Relaxed surfaces of HfGe2O6 (C2/c)

Miller indices refer to the conventional cell with roughly a = 10.3 Å, b = 9.4 Å, c = 5.7 Å, beta = 109.5°. A slab's termination, or an adsorbate's site, needn't be the most stable one. Unless it was free, the lattice is the bulk crystal's, which may come from another functional.

A (110) slab (8 Ge, 4 Hf and 24 O atoms), relaxed in r2SCAN:
36
Lattice="5.6592 0 0 1.7043 6.6833 0 0 0 26.8316" pbc="T T F"
O 5.946 4.656 7.093
O 1.83 0.175 7.306
O 3.171 4.088 7.312
Ge 4.383 5.338 7.542
Ge 1.637 4.189 8.163
O 1.493 2.613 8.881
O 4.593 5.816 9.241
Hf 1.402 0.664 9.263
O 1.776 5.574 9.321
O 5.337 1.151 10.439
Hf 5.938 5.945 10.775
O 5.646 4.033 11.005
O 2.487 0.517 11.132
Ge 5.322 2.474 11.656
O 3.766 2.597 12.429
Ge 2.482 1.434 12.665
O 6.428 6.315 12.673
O 0.922 2.18 12.822
O 2.486 4.72 14.01
O 2.64 0.585 14.158
Ge 6.586 5.466 14.167
O 5.302 4.303 14.403
Ge 3.745 4.426 15.176
O 6.58 6.383 15.7
O 3.421 2.867 15.826
Hf 3.13 0.955 16.057
O 3.731 5.749 16.393
O 1.632 1.326 17.51
O 4.475 1.084 17.59
Hf 2.007 6.236 17.568
O 1.915 4.287 17.951
Ge 1.772 2.711 18.668
Ge 4.684 1.562 19.29
O 5.534 0.041 19.526
O 5.896 2.812 19.52
O 3.122 2.244 19.739

A (310) slab (16 Ge, 8 Hf and 48 O atoms), relaxed in r2SCAN with the first 30 atoms held:
72
Lattice="5.6592 0 0 1.7043 14.7491 0 0 0 26.5381" pbc="T T F"
Ge 5.262 1.665 11.193
O 5.342 3.394 11.158
Hf 3.119 6.892 11.434
O 2.435 10.854 11.421
O 5.264 10.686 11.479
Ge 2.432 0.206 11.696
Ge 6.635 11.712 11.816
O 3.803 1.231 12.032
O 0.974 1.064 12.09
Hf 5.949 5.025 12.077
Ge 3.806 10.253 12.318
O 3.725 8.523 12.353
O 1.361 6.865 12.607
O 4.217 13.57 12.733
O 4.19 5.768 12.985
O 6.582 12.108 13.554
O 0.896 4.306 13.805
O 3.752 11.01 13.931
Ge 1.307 7.623 14.22
O 1.388 9.353 14.185
O 2.435 2.063 14.448
O 5.264 1.895 14.506
Hf 4.823 12.851 14.461
Ge 4.137 6.164 14.723
Ge 0.976 2.921 14.842
O 2.678 7.022 15.117
O 5.508 7.19 15.059
Hf 1.994 10.984 15.104
Ge 3.806 1.462 15.345
O 5.43 14.481 15.38
O 3.268 0.029 7.609
O 1.777 9.159 7.594
O 4.257 7.191 7.706
O 2.131 14.125 7.741
Ge 6.155 10.199 8.144
O 0.661 5.26 8.207
O 6.334 11.832 8.212
O 4.485 9.794 8.303
O 3.472 4.645 8.364
Ge 3.281 8.49 8.359
Hf 1.657 0.677 8.459
Ge 4.737 5.778 8.693
O 1.715 2.666 8.926
Hf 6.215 13.88 8.861
Ge 1.908 4.348 9.102
O 5.355 0.895 9.632
O 2.632 7.977 9.851
O 4.219 14.485 10.019
O 4.789 6.151 10.436
O 1.939 5.145 10.719
O 6.565 13.068 10.773
O 4.207 4.808 15.766
O 3.174 12.73 15.819
O 5.983 11.724 16.102
O 0.894 3.39 16.52
O 2.481 9.899 16.687
O 3.712 2.232 16.907
Ge 3.205 13.527 17.436
O 1.694 0.46 17.612
Hf 4.557 3.996 17.677
Ge 6.035 12.097 17.845
Hf 1.752 2.45 18.079
O 6.287 8.081 18.235
Ge 1.832 9.386 18.179
O 1.641 13.231 18.174
O 4.438 6.044 18.326
O 4.452 12.615 18.331
Ge 4.617 7.676 18.395
O 2.981 3.751 18.797
O 6.515 10.684 18.832
O 5.799 3.097 18.929
O 3.335 8.717 18.944

A (110) slab (8 Ge, 4 Hf and 24 O atoms), relaxed in r2SCAN:
36
Lattice="5.6592 0 0 1.7043 6.6833 0 0 0 27.6634" pbc="T T F"
O 3.284 0.79 7.373
O 3.767 3.885 7.551
Hf 4.121 5.802 8.099
Ge 3.437 2.308 8.274
O 2.442 6.6 8.59
O 1.896 2.494 9.122
O 4.735 2.13 9.455
Ge 0.627 1.369 9.589
O 4.985 5.791 9.803
O 0.853 0.86 11.244
O 3.438 4.112 11.38
Ge 4.909 5.038 11.361
O 6.293 4.004 11.455
Ge 2.069 4.033 12.446
O 4.844 6.256 12.647
Hf 1.422 0.703 13.086
O 2.108 2.557 13.337
O 2.015 5.51 13.435
O 5.349 1.174 14.229
O 5.256 4.127 14.327
Hf 5.942 5.98 14.577
O 2.519 0.427 15.016
Ge 5.294 2.65 15.217
O 1.071 2.68 16.209
Ge 2.454 1.645 16.303
O 3.925 2.572 16.283
O 6.51 5.823 16.419
O 2.378 0.892 17.861
Ge 6.736 5.315 18.074
O 2.629 4.554 18.208
O 5.467 4.19 18.542
O 4.921 0.083 19.073
Ge 3.926 4.375 19.389
Hf 3.242 0.881 19.564
O 3.596 2.799 20.112
O 4.079 5.893 20.291

A (110) slab (12 Ge, 6 Hf and 36 O atoms), relaxed in r2SCAN with the first 26 atoms held:
54
Lattice="5.6592 0 0 1.7043 6.6833 0 0 0 33.5114" pbc="T T F"
O 3.803 2.594 12.464
Ge 2.432 1.527 12.628
O 0.974 2.471 12.591
O 6.555 6.138 12.652
O 2.513 0.762 14.18
O 2.435 4.429 14.241
Ge 6.635 5.373 14.204
O 5.264 4.306 14.368
Ge 3.806 4.3 15.312
O 6.582 6.513 15.574
Hf 3.119 0.903 16.046
O 3.725 2.774 16.127
O 3.752 5.706 16.408
O 1.361 1.411 17.104
O 1.388 4.343 17.384
Hf 1.994 6.213 17.465
O 4.19 0.603 17.938
Ge 1.307 2.817 18.199
O 5.508 2.811 19.143
Ge 4.137 1.744 19.308
O 2.678 2.687 19.271
O 2.6 6.355 19.332
O 4.217 0.979 20.86
O 4.139 4.646 20.92
Ge 2.68 5.59 20.883
O 1.309 4.523 21.048
O 5.97 4.713 7.096
O 1.687 0.155 7.259
O 3.227 4.097 7.394
Ge 4.395 5.405 7.521
Ge 1.654 4.236 8.179
O 1.485 2.649 8.873
O 4.726 6.093 9.125
Hf 1.383 0.707 9.224
O 1.825 5.57 9.38
O 5.31 1.179 10.406
O 5.383 4.105 10.77
Hf 5.933 5.985 10.777
O 2.464 0.514 11.164
Ge 5.266 2.568 11.528
Ge 5.506 4.549 21.984
O 2.648 6.602 22.347
Hf 4.839 1.131 22.734
O 5.389 3.012 22.742
O 5.462 5.938 23.106
O 3.288 1.547 24.131
Hf 3.73 6.409 24.288
O 0.387 1.024 24.386
O 3.628 4.467 24.638
Ge 3.459 2.88 25.333
Ge 0.718 1.711 25.991
O 1.886 3.02 26.117
O 1.721 0.279 26.252
O 4.802 2.404 26.416

A (11-1) slab (20 Ge, 10 Hf and 60 O atoms), relaxed in r2SCAN with the first 36 atoms held:
90
Lattice="6.8972 0 0 -0.7672 7.7278 0 0 0 38.2518" pbc="T T F"
Ge 2.421 1.764 14.548
O 1.072 0.617 14.754
Hf 5.882 1.217 15.068
O -0.039 5.175 15.12
O 3.92 1.21 15.217
O 2.055 3.29 15.294
O 3.495 5.721 15.939
Ge 0.682 3.968 16.131
O 6.488 2.616 16.532
O 5.908 0.142 16.98
Ge 4.049 6.517 17.38
O 1.236 4.764 17.573
O 2.677 7.195 18.218
O 1.579 1.547 18.295
Hf 6.514 1.54 18.444
O 4.771 5.31 18.391
O 4.427 2.141 18.758
Ge 3.077 0.993 18.964
Ge 1.023 4.522 19.288
O -0.326 3.374 19.494
Hf 4.484 3.974 19.808
O 6.227 0.205 19.86
O 2.522 3.968 19.957
O 0.656 6.048 20.034
O 2.864 0.751 20.679
Ge 6.181 6.725 20.871
O 5.089 5.373 21.272
O 4.51 2.899 21.72
Ge 3.418 1.547 22.12
O -0.162 7.521 22.313
O 2.046 2.224 22.958
O 0.18 4.305 23.035
O 4.14 0.34 23.131
Hf 5.115 4.298 23.184
O 3.028 4.898 23.498
Ge 1.679 3.75 23.704
O 1.267 2.562 7.634
O 2.572 5.914 8.201
Ge 0.61 1.417 8.745
Hf 1.875 4.111 8.806
O 5.776 1.632 8.859
O 3.697 3.498 8.939
O 0.121 7.462 8.962
O -0.358 4.353 9.279
Ge 5.246 3.142 9.545
Ge 2.937 6.549 9.808
O 1.325 2.248 10.253
O 4.562 6.205 10.322
O 3.43 0.449 10.415
Hf -0.376 6.131 10.369
O 1.7 5.428 10.506
O 5.01 2.916 11.258
Ge 2.139 1.137 11.377
O 0.215 7.597 11.816
O -0.442 5.145 12.291
Ge 5.43 3.764 12.699
O 2.643 1.979 12.807
O 4.033 4.432 13.49
O 2.213 6.544 13.575
O 6.186 2.594 13.713
Hf 0.252 6.517 13.714
O 5.048 7.111 14.024
Ge 3.701 5.969 14.229
Ge -0.368 7.274 24.023
O 5.182 6.131 24.228
O 4.812 2.921 24.539
Hf 3.081 6.726 24.538
O 1.121 6.699 24.677
O 0.067 1.083 24.762
O 1.457 3.536 25.445
Ge 5.568 1.75 25.553
O 4.543 0.37 25.961
O 3.118 5.646 26.436
Ge 1.961 4.378 26.875
O 5.988 2.598 26.994
O 2.4 0.087 27.745
O 0.67 5.065 27.837
O 5.668 7.037 27.929
Hf 3.709 7.112 27.882
O 2.775 3.266 27.999
Ge 0.396 6.694 28.444
Ge 5.752 2.372 28.707
O 4.459 1.162 28.972
O 0.404 2.017 29.313
O 3.212 5.781 29.29
Hf 2.226 1.404 29.446
O 5.222 3.883 29.393
Ge 3.49 4.098 29.507
O 0.761 7.329 30.051
O 2.833 2.953 30.617

A (100) slab (20 Ge, 10 Hf and 60 O atoms), relaxed in r2SCAN with the first 36 atoms held:
90
Lattice="5.6592 0 0 0 9.2971 0 0 0 38.8314" pbc="T T F"
O 3.173 0.58 14.726
O 0.343 8.717 14.726
Hf 1.415 0.987 15.826
Hf 4.244 8.31 15.826
O 5.316 0.58 16.926
O 2.486 8.717 16.926
O 3.56 4.56 17.104
O 0.73 4.737 17.104
O 2.021 2.23 17.226
O 4.851 7.067 17.226
Ge 2.101 3.877 17.756
Ge 4.931 5.42 17.756
Ge 5.262 0.772 18.698
Ge 2.432 8.526 18.698
O 5.342 2.419 19.228
O 2.513 6.878 19.228
O 3.803 0.089 19.351
O 0.974 9.208 19.351
O 2.048 4.068 19.528
O 4.877 5.229 19.528
Hf 0.29 3.661 20.628
Hf 3.119 5.636 20.628
O 4.19 4.068 21.728
O 1.361 5.229 21.728
O 2.435 0.089 21.905
O 5.264 9.208 21.905
O 0.896 2.419 22.028
O 3.725 6.878 22.028
Ge 0.976 0.772 22.558
Ge 3.806 8.526 22.558
Ge 4.137 3.877 23.5
Ge 1.307 5.42 23.5
O 4.217 2.23 24.03
O 1.388 7.067 24.03
O 2.678 4.56 24.152
O 5.508 4.737 24.152
O 5.568 4.284 7.373
O 2.738 5.013 7.373
O 3.511 2.317 7.575
O 0.681 6.98 7.575
Ge 3.983 3.948 8.031
Ge 1.153 5.35 8.031
O 1.421 0.216 8.385
O 4.25 9.081 8.385
Ge 2.989 0.987 8.634
Ge 0.16 8.31 8.634
O 4.127 4.342 9.781
O 1.297 4.955 9.781
O 2.669 1.923 10.07
O 5.499 7.374 10.07
Hf 2.629 3.607 11.076
Hf 5.459 5.69 11.076
O 0.826 4.06 12.108
O 3.655 5.237 12.108
O 4.675 0.056 12.299
O 1.845 9.242 12.299
O 3.23 2.505 12.621
O 0.401 6.792 12.621
Ge 3.234 0.8 12.962
Ge 0.405 8.497 12.962
Ge 0.761 3.877 13.896
Ge 3.591 5.42 13.896
O 0.818 2.237 14.426
O 3.648 7.061 14.426
O 4.962 4.563 14.53
O 2.133 4.734 14.53
O 0.928 0.573 24.322
O 3.758 8.724 24.322
Hf 4.838 0.977 25.427
Hf 2.008 8.321 25.427
O 3.114 0.601 26.585
O 4.035 4.506 26.555
O 1.205 4.792 26.555
O 0.285 8.696 26.585
O 5.599 2.226 26.728
O 2.769 7.071 26.728
Ge 5.53 3.881 27.183
Ge 2.7 5.416 27.183
Ge 3.067 0.761 28.371
Ge 0.238 8.536 28.371
O 5.497 4.055 28.932
O 2.668 5.242 28.932
O 1.517 0.26 28.982
O 3.304 2.321 29.044
O 0.474 6.976 29.044
O 4.346 9.037 28.982
Hf 3.564 3.943 30.171
Hf 0.734 5.354 30.171
O 1.986 4.256 31.225
O 4.816 5.041 31.225

A (110) slab (12 Ge, 6 Hf and 36 O atoms), relaxed in r2SCAN with the first 24 atoms held:
54
Lattice="5.6592 0 0 1.7043 6.6833 0 0 0 34.3431" pbc="T T F"
Hf 1.415 0.687 13.122
O 2.021 2.557 13.203
O 2.048 5.489 13.484
O 5.316 1.194 14.18
O 5.342 4.126 14.46
Hf 5.949 5.997 14.541
O 2.486 0.387 15.014
Ge 5.262 2.6 15.275
O 3.803 2.594 16.219
O 0.974 2.471 16.347
Ge 2.432 1.527 16.384
O 6.555 6.138 16.408
O 2.513 0.762 17.936
O 2.435 4.429 17.996
Ge 6.635 5.373 17.959
O 5.264 4.306 18.124
Ge 3.806 4.3 19.068
O 6.582 6.513 19.33
Hf 3.119 0.903 19.802
O 3.725 2.774 19.883
O 3.752 5.706 20.163
O 1.361 1.411 20.86
O 1.388 4.343 21.14
Hf 1.994 6.213 21.221
O 3.258 0.788 7.359
O 3.744 3.86 7.589
Hf 4.092 5.796 8.073
Ge 3.426 2.277 8.306
O 2.409 6.575 8.569
O 1.902 2.431 9.192
O 4.736 2.097 9.473
Ge 0.615 1.309 9.623
O 4.956 5.857 9.776
O 0.821 0.739 11.261
Ge 4.907 5.096 11.324
O 3.465 4.131 11.38
O 6.311 4.097 11.393
Ge 2.067 4.071 12.403
O 4.862 6.264 12.654
O 4.206 0.636 21.689
Ge 1.341 2.829 21.94
Ge 4.16 1.804 23.019
O 2.756 2.803 22.95
O 5.602 2.769 22.964
O 2.588 6.161 23.083
O 4.111 1.043 24.567
Ge 2.794 5.591 24.721
O 4.331 4.803 24.87
O 1.506 4.469 25.152
O 0.999 0.325 25.774
Ge 5.641 4.623 26.037
Hf 4.976 1.104 26.27
O 5.323 3.04 26.754
O 5.809 6.112 26.984
